Relaxed surfaces of Pb5Bi6Zr28C20In8Ti8TeSn (Cm)

Miller indices refer to the conventional cell with roughly a = 11.6 Å, b = 6.7 Å, c = 37.2 Å, beta = 90.6°. A slab's termination, or an adsorbate's site, needn't be the most stable one. Unless it was free, the lattice is the bulk crystal's, which may come from another functional.

A (001) slab (6 Bi, 20 C, 8 In, 5 Pb, 1 Sn, 1 Te, 8 Ti and 28 Zr atoms), relaxed in RPBE with the first 37 atoms held:
77
Lattice="6.7452 0 0 -3.3726 5.8414 0 0 0 50.1693" pbc="T T F"
Pb 0 0.374 6.467
Bi 3.373 1.971 8.762
Bi -1.646 4.855 8.776
Bi 1.646 4.855 8.776
Sn 0 2.016 8.915
Zr 0 0.029 11.378
Zr 3.373 0.041 11.37
Zr -1.687 2.947 11.374
Zr 1.687 2.947 11.374
C 1.687 1.005 12.543
C 5.058 1.005 12.543
C 0 3.926 12.541
C 3.373 3.926 12.543
Zr 0 1.98 13.962
Zr 3.373 1.979 13.957
Zr -1.684 4.899 13.962
Zr 1.684 4.899 13.962
C 0 0.032 15.373
C 3.373 0.036 15.361
C -1.692 2.949 15.365
C 1.692 2.949 15.365
Zr 1.69 1.006 16.54
Zr 5.055 1.006 16.54
Zr 0 3.926 16.534
Zr 3.373 3.922 16.538
Pb 0 2.001 19.054
Te 3.373 1.983 19.065
Pb -1.669 4.894 19.055
Pb 1.669 4.894 19.055
Zr 1.689 1.011 21.58
Zr 5.056 1.011 21.58
Zr 0 3.93 21.588
Zr 3.373 3.929 21.581
C 0 0.036 22.818
C 3.373 0.041 22.832
C -1.69 2.955 22.831
C 1.69 2.955 22.831
Zr 0 1.982 24.064
Zr 3.373 1.984 24.069
Zr -1.687 4.905 24.064
Zr 1.687 4.905 24.064
In 1.685 1.009 26.643
In 5.061 1.009 26.643
In 0 3.931 26.642
In 3.373 3.932 26.643
Ti 0 1.984 29.054
Ti 3.373 1.984 29.054
Ti -1.686 4.905 29.054
Ti 1.686 4.905 29.054
C 0 0.037 30.118
C 3.373 0.037 30.118
C -1.687 2.957 30.118
C 1.687 2.957 30.118
Ti 1.686 1.01 31.177
Ti 5.059 1.01 31.177
Ti 0 3.931 31.176
Ti 3.373 3.931 31.176
In 0 1.984 33.596
In 3.373 1.983 33.592
In -1.686 4.904 33.592
In 1.686 4.904 33.592
Zr 1.689 1.008 36.16
Zr 5.056 1.008 36.16
Zr 0 3.933 36.16
Zr 3.373 3.93 36.154
C 0 0.039 37.404
C 3.373 0.036 37.424
C -1.684 2.955 37.404
C 1.684 2.955 37.404
Zr 0 1.983 38.65
Zr 3.373 1.996 38.654
Zr -1.698 4.897 38.654
Zr 1.698 4.897 38.654
Bi 1.688 1.008 41.252
Bi 5.058 1.008 41.252
Bi 0 3.932 41.252
Pb 3.373 3.93 41.517

A (001) slab with H added as an adsorbate (6 Bi, 20 C, 1 H, 8 In, 5 Pb, 1 Sn, 1 Te, 8 Ti and 28 Zr atoms), relaxed in RPBE with the first 40 atoms held:
78
Lattice="-3.3726 5.8414 0 -3.3726 -5.8414 0 0 0 50.1693" pbc="T T F"
Pb -3.373 3.931 6.16
Bi -3.373 -1.909 6.42
Bi -5.057 1.008 6.421
Bi -1.688 1.008 6.421
Zr -3.373 -3.857 9.019
Zr -5.07 -0.944 9.017
Zr -1.676 -0.944 9.017
Zr -3.373 1.996 9.017
C -3.373 -5.802 10.261
C -5.058 -2.886 10.263
C -1.687 -2.886 10.263
C -3.373 0.037 10.253
Zr -3.373 -1.909 11.511
Zr -5.058 1.008 11.51
Zr -1.687 1.008 11.51
Zr -3.373 3.932 11.517
In -3.373 -3.858 14.077
In -5.058 -0.937 14.078
In -1.687 -0.937 14.078
In -3.373 1.984 14.079
Ti -3.373 -1.91 16.494
Ti -5.059 1.01 16.493
Ti -1.687 1.01 16.493
Ti -3.373 3.931 16.494
C -3.373 -5.804 17.551
C -5.059 -2.884 17.552
C -1.686 -2.884 17.552
C -3.373 0.037 17.552
Ti -3.373 -3.857 18.616
Ti -5.059 -0.936 18.616
Ti -1.687 -0.936 18.616
Ti -3.373 1.984 18.616
In -3.373 -1.91 21.026
In -5.061 1.009 21.025
In -1.685 1.009 21.025
In -3.373 3.934 21.025
Zr -3.373 -3.858 23.604
Zr -5.059 -0.937 23.604
Zr -1.686 -0.937 23.604
Zr -3.373 1.984 23.6
C -5.063 -2.886 24.838
C -1.683 -2.886 24.838
C -3.373 0.041 24.837
C -3.373 -5.805 24.854
Zr -3.373 -1.911 26.081
Zr -5.055 1.012 26.09
Zr -1.691 1.012 26.09
Zr -3.373 3.926 26.09
Pb -3.372 -3.837 28.601
Pb -1.706 -0.952 28.602
Pb -5.046 -0.944 28.602
Te -3.367 1.983 28.618
Zr -3.379 -1.91 31.107
Zr -5.057 1.013 31.091
Zr -1.7 1.014 31.092
Zr -3.378 3.923 31.091
C -3.378 -5.805 32.263
C -5.068 -2.889 32.276
C -1.688 -2.887 32.275
C -3.377 0.041 32.278
Zr -3.379 -3.859 33.676
Zr -5.063 -0.938 33.675
Zr -1.691 -0.936 33.676
Zr -3.378 1.984 33.681
C -3.379 -1.91 35.096
C -5.064 1.014 35.089
C -1.688 1.004 35.089
C -3.38 3.931 35.09
Zr -3.37 -5.811 36.262
Zr -5.07 -2.889 36.263
Zr -1.69 -2.887 36.264
Zr -3.379 0.044 36.266
Sn -3.391 -3.838 38.767
Bi -5.049 -0.995 38.849
Bi -1.7 -0.886 38.882
Bi -3.447 1.995 38.867
Pb -0.471 0.799 41.53
H -1.955 1.924 41.891

A (001) slab with H added as an adsorbate (6 Bi, 20 C, 1 H, 8 In, 5 Pb, 1 Sn, 1 Te, 8 Ti and 28 Zr atoms), relaxed in RPBE with the first 37 atoms held:
78
Lattice="-3.3726 5.8414 0 -3.3726 -5.8414 0 0 0 50.1693" pbc="T T F"
Pb -3.373 -5.467 6.467
Bi -5.018 -0.986 8.776
Bi -1.727 -0.986 8.776
Bi -3.373 1.971 8.762
Sn -3.373 -3.826 8.915
Zr -3.373 -5.812 11.378
Zr -5.06 -2.894 11.374
Zr -1.685 -2.894 11.374
Zr -3.373 0.041 11.37
C -3.373 -1.915 12.541
C -5.058 1.005 12.543
C -1.687 1.005 12.543
C -3.373 3.926 12.543
Zr -3.373 -3.861 13.962
Zr -5.057 -0.943 13.962
Zr -1.688 -0.943 13.962
Zr -3.373 1.979 13.957
C -3.373 -5.809 15.373
C -5.064 -2.892 15.365
C -1.681 -2.892 15.365
C -3.373 0.036 15.361
Zr -3.373 -1.916 16.534
Zr -5.055 1.006 16.54
Zr -1.69 1.006 16.54
Zr -3.373 3.922 16.538
Pb -3.373 -3.84 19.054
Pb -5.042 -0.947 19.055
Pb -1.703 -0.947 19.055
Te -3.373 1.983 19.065
Zr -3.373 -1.912 21.588
Zr -5.056 1.011 21.58
Zr -1.689 1.011 21.58
Zr -3.373 3.929 21.581
C -3.373 -5.805 22.818
C -5.062 -2.886 22.831
C -1.683 -2.886 22.831
C -3.373 0.041 22.832
Zr -3.373 -3.858 24.066
Zr -5.058 -0.938 24.066
Zr -1.687 -0.938 24.066
Zr -3.373 1.984 24.069
In -3.373 -1.912 26.64
In -5.061 1.007 26.641
In -1.684 1.007 26.641
In -3.373 3.931 26.642
Ti -3.373 -3.861 29.047
Ti -5.059 -0.94 29.047
Ti -1.687 -0.94 29.047
Ti -3.373 1.98 29.048
C -3.373 -5.808 30.11
C -5.059 -2.888 30.109
C -1.687 -2.888 30.109
C -3.373 0.033 30.111
Ti -3.373 -1.915 31.169
Ti -5.059 1.007 31.169
Ti -1.686 1.007 31.169
Ti -3.373 3.927 31.168
In -3.373 -3.864 33.573
In -5.062 -0.944 33.577
In -1.683 -0.944 33.577
In -3.373 1.982 33.577
Zr -3.373 -1.921 36.132
Zr -5.062 1.004 36.132
Zr -1.684 1.004 36.132
Zr -3.373 3.923 36.142
C -3.373 -5.813 37.392
C -5.059 -2.892 37.392
C -1.686 -2.892 37.392
C -3.373 0.029 37.377
Zr -3.373 -3.866 38.626
Zr -5.039 -0.934 38.626
Zr -1.706 -0.934 38.626
Zr -3.373 1.953 38.626
Pb -3.373 3.922 41.108
Bi -5.061 1.003 41.249
Bi -1.684 1.003 41.249
Bi -3.373 -1.921 41.251
H -3.373 3.934 42.895

A (001) slab with H added as an adsorbate (6 Bi, 20 C, 1 H, 8 In, 5 Pb, 1 Sn, 1 Te, 8 Ti and 28 Zr atoms), relaxed in RPBE with the first 37 atoms held:
78
Lattice="-3.3726 5.8414 0 -3.3726 -5.8414 0 0 0 50.1693" pbc="T T F"
Pb -3.373 -5.467 6.467
Bi -5.018 -0.986 8.776
Bi -1.727 -0.986 8.776
Bi -3.373 1.971 8.762
Sn -3.373 -3.826 8.915
Zr -3.373 -5.812 11.378
Zr -5.06 -2.894 11.374
Zr -1.685 -2.894 11.374
Zr -3.373 0.041 11.37
C -3.373 -1.915 12.541
C -5.058 1.005 12.543
C -1.687 1.005 12.543
C -3.373 3.926 12.543
Zr -3.373 -3.861 13.962
Zr -5.057 -0.943 13.962
Zr -1.688 -0.943 13.962
Zr -3.373 1.979 13.957
C -3.373 -5.809 15.373
C -5.064 -2.892 15.365
C -1.681 -2.892 15.365
C -3.373 0.036 15.361
Zr -3.373 -1.916 16.534
Zr -5.055 1.006 16.54
Zr -1.69 1.006 16.54
Zr -3.373 3.922 16.538
Pb -3.373 -3.84 19.054
Pb -5.042 -0.947 19.055
Pb -1.703 -0.947 19.055
Te -3.373 1.983 19.065
Zr -3.373 -1.912 21.588
Zr -5.056 1.011 21.58
Zr -1.689 1.011 21.58
Zr -3.373 3.929 21.581
C -3.373 -5.805 22.818
C -5.062 -2.886 22.831
C -1.683 -2.886 22.831
C -3.373 0.041 22.832
Zr -3.373 -3.857 24.066
Zr -5.058 -0.938 24.066
Zr -1.687 -0.938 24.067
Zr -3.373 1.984 24.069
In -3.373 -1.913 26.64
In -5.061 1.003 26.642
In -1.683 1.005 26.642
In -3.369 3.93 26.642
Ti -3.369 -3.863 29.049
Ti -1.684 -0.944 29.048
Ti -3.371 1.978 29.048
Ti -5.056 -0.943 29.05
C -3.37 -5.811 30.111
C -5.056 -2.89 30.11
C -1.684 -2.89 30.113
C -3.37 0.03 30.111
Ti -3.369 -1.918 31.171
Ti -5.056 1.005 31.171
Ti -1.684 1.004 31.169
Ti -3.372 3.923 31.17
In -3.379 -3.873 33.587
In -5.057 -0.947 33.573
In -1.681 -0.931 33.587
In -3.355 1.967 33.586
Zr -3.375 -1.918 36.152
Zr -5.054 0.989 36.152
Zr -1.68 0.998 36.168
Zr -3.359 3.923 36.152
C -1.687 -2.9 37.252
C -3.371 -5.813 37.432
C -5.051 -2.902 37.432
C -3.369 0.023 37.433
Zr -3.326 -3.847 38.676
Zr -5.059 -0.953 38.677
Zr -1.676 -0.995 38.667
Zr -3.404 1.997 38.668
H -4.959 2.997 39.564
Bi -1.729 0.965 41.248
Bi -3.468 -1.939 41.354
Bi -5.115 0.914 41.355
Pb -3.393 3.9 41.611

A (001) slab with OH added as an adsorbate (6 Bi, 20 C, 1 H, 8 In, 1 O, 5 Pb, 1 Sn, 1 Te, 8 Ti and 28 Zr atoms), relaxed in RPBE with the first 40 atoms held:
79
Lattice="-3.3726 5.8414 0 -3.3726 -5.8414 0 0 0 50.1693" pbc="T T F"
Pb -3.373 3.931 6.16
Bi -3.373 -1.909 6.42
Bi -5.057 1.008 6.421
Bi -1.688 1.008 6.421
Zr -3.373 -3.857 9.019
Zr -5.07 -0.944 9.017
Zr -1.676 -0.944 9.017
Zr -3.373 1.996 9.017
C -3.373 -5.802 10.261
C -5.058 -2.886 10.263
C -1.687 -2.886 10.263
C -3.373 0.037 10.253
Zr -3.373 -1.909 11.511
Zr -5.058 1.008 11.51
Zr -1.687 1.008 11.51
Zr -3.373 3.932 11.517
In -3.373 -3.858 14.077
In -5.058 -0.937 14.078
In -1.687 -0.937 14.078
In -3.373 1.984 14.079
Ti -3.373 -1.91 16.494
Ti -5.059 1.01 16.493
Ti -1.687 1.01 16.493
Ti -3.373 3.931 16.494
C -3.373 -5.804 17.551
C -5.059 -2.884 17.552
C -1.686 -2.884 17.552
C -3.373 0.037 17.552
Ti -3.373 -3.857 18.616
Ti -5.059 -0.936 18.616
Ti -1.687 -0.936 18.616
Ti -3.373 1.984 18.616
In -3.373 -1.91 21.026
In -5.061 1.009 21.025
In -1.685 1.009 21.025
In -3.373 3.934 21.025
Zr -3.373 -3.858 23.604
Zr -5.059 -0.937 23.604
Zr -1.686 -0.937 23.604
Zr -3.373 1.984 23.6
C -5.062 -2.886 24.838
C -1.683 -2.886 24.838
C -3.373 0.041 24.837
C -3.372 -5.805 24.854
Zr -3.373 -1.911 26.081
Zr -5.055 1.012 26.09
Zr -1.69 1.012 26.09
Zr -3.373 3.926 26.09
Pb -3.371 -3.839 28.601
Pb -1.705 -0.952 28.602
Pb -5.044 -0.945 28.602
Te -3.366 1.982 28.617
Zr -3.375 -1.912 31.106
Zr -5.054 1.012 31.091
Zr -1.696 1.012 31.091
Zr -3.375 3.921 31.091
C -3.374 -5.806 32.263
C -5.065 -2.89 32.276
C -1.684 -2.889 32.275
C -3.374 0.04 32.278
Zr -3.375 -3.86 33.675
Zr -5.06 -0.94 33.674
Zr -1.688 -0.939 33.675
Zr -3.375 1.981 33.682
C -3.375 -1.912 35.095
C -5.06 1.01 35.089
C -1.686 1.004 35.087
C -3.376 3.929 35.089
Zr -3.369 -5.812 36.259
Zr -5.065 -2.89 36.263
Zr -1.686 -2.888 36.265
Zr -3.374 0.039 36.266
Sn -3.378 -3.845 38.765
Bi -5.044 -0.981 38.85
Bi -1.682 -0.9 38.871
Bi -3.423 1.984 38.859
Pb -3.721 -4.963 41.639
H -2.085 2.906 41.797
O -1.816 2.234 42.447

A (001) slab (6 Bi, 20 C, 8 In, 5 Pb, 1 Sn, 1 Te, 8 Ti and 28 Zr atoms), relaxed in RPBE with the first 40 atoms held:
77
Lattice="-3.3726 5.8414 0 -3.3726 -5.8414 0 0 0 50.1693" pbc="T T F"
Pb -3.373 3.931 6.16
Bi -3.373 -1.909 6.42
Bi -5.057 1.008 6.421
Bi -1.688 1.008 6.421
Zr -3.373 -3.857 9.019
Zr -5.07 -0.944 9.017
Zr -1.676 -0.944 9.017
Zr -3.373 1.996 9.017
C -3.373 -5.802 10.261
C -5.058 -2.886 10.263
C -1.687 -2.886 10.263
C -3.373 0.037 10.253
Zr -3.373 -1.909 11.511
Zr -5.058 1.008 11.51
Zr -1.687 1.008 11.51
Zr -3.373 3.932 11.517
In -3.373 -3.858 14.077
In -5.058 -0.937 14.078
In -1.687 -0.937 14.078
In -3.373 1.984 14.079
Ti -3.373 -1.91 16.494
Ti -5.059 1.01 16.493
Ti -1.687 1.01 16.493
Ti -3.373 3.931 16.494
C -3.373 -5.804 17.551
C -5.059 -2.884 17.552
C -1.686 -2.884 17.552
C -3.373 0.037 17.552
Ti -3.373 -3.857 18.616
Ti -5.059 -0.936 18.616
Ti -1.687 -0.936 18.616
Ti -3.373 1.984 18.616
In -3.373 -1.91 21.026
In -5.061 1.009 21.025
In -1.685 1.009 21.025
In -3.373 3.934 21.025
Zr -3.373 -3.858 23.604
Zr -5.059 -0.937 23.604
Zr -1.686 -0.937 23.604
Zr -3.373 1.984 23.6
C -5.062 -2.887 24.838
C -1.683 -2.886 24.838
C -3.372 0.041 24.838
C -3.373 -5.805 24.854
Zr -3.372 -1.911 26.081
Zr -5.055 1.012 26.09
Zr -1.69 1.012 26.09
Zr -3.372 3.926 26.089
Pb -3.371 -3.838 28.602
Pb -5.042 -0.949 28.603
Pb -1.7 -0.949 28.603
Te -3.372 1.98 28.616
Zr -3.37 -1.912 31.108
Zr -5.049 1.011 31.094
Zr -1.69 1.011 31.094
Zr -3.37 3.921 31.095
C -3.37 -5.806 32.265
C -5.061 -2.891 32.276
C -1.679 -2.891 32.277
C -3.37 0.04 32.281
Zr -3.369 -3.858 33.678
Zr -5.052 -0.94 33.677
Zr -1.687 -0.941 33.677
Zr -3.37 1.982 33.684
C -3.369 -1.913 35.093
C -5.055 1.007 35.094
C -1.684 1.007 35.092
C -3.369 3.929 35.086
Zr -3.37 -5.821 36.253
Zr -5.06 -2.89 36.263
Zr -1.679 -2.889 36.264
Zr -3.369 0.048 36.273
Sn -3.368 -3.845 38.713
Bi -5.009 -0.98 38.867
Bi -1.732 -0.98 38.868
Bi -3.368 1.998 38.877
Pb -3.368 -5.433 41.19
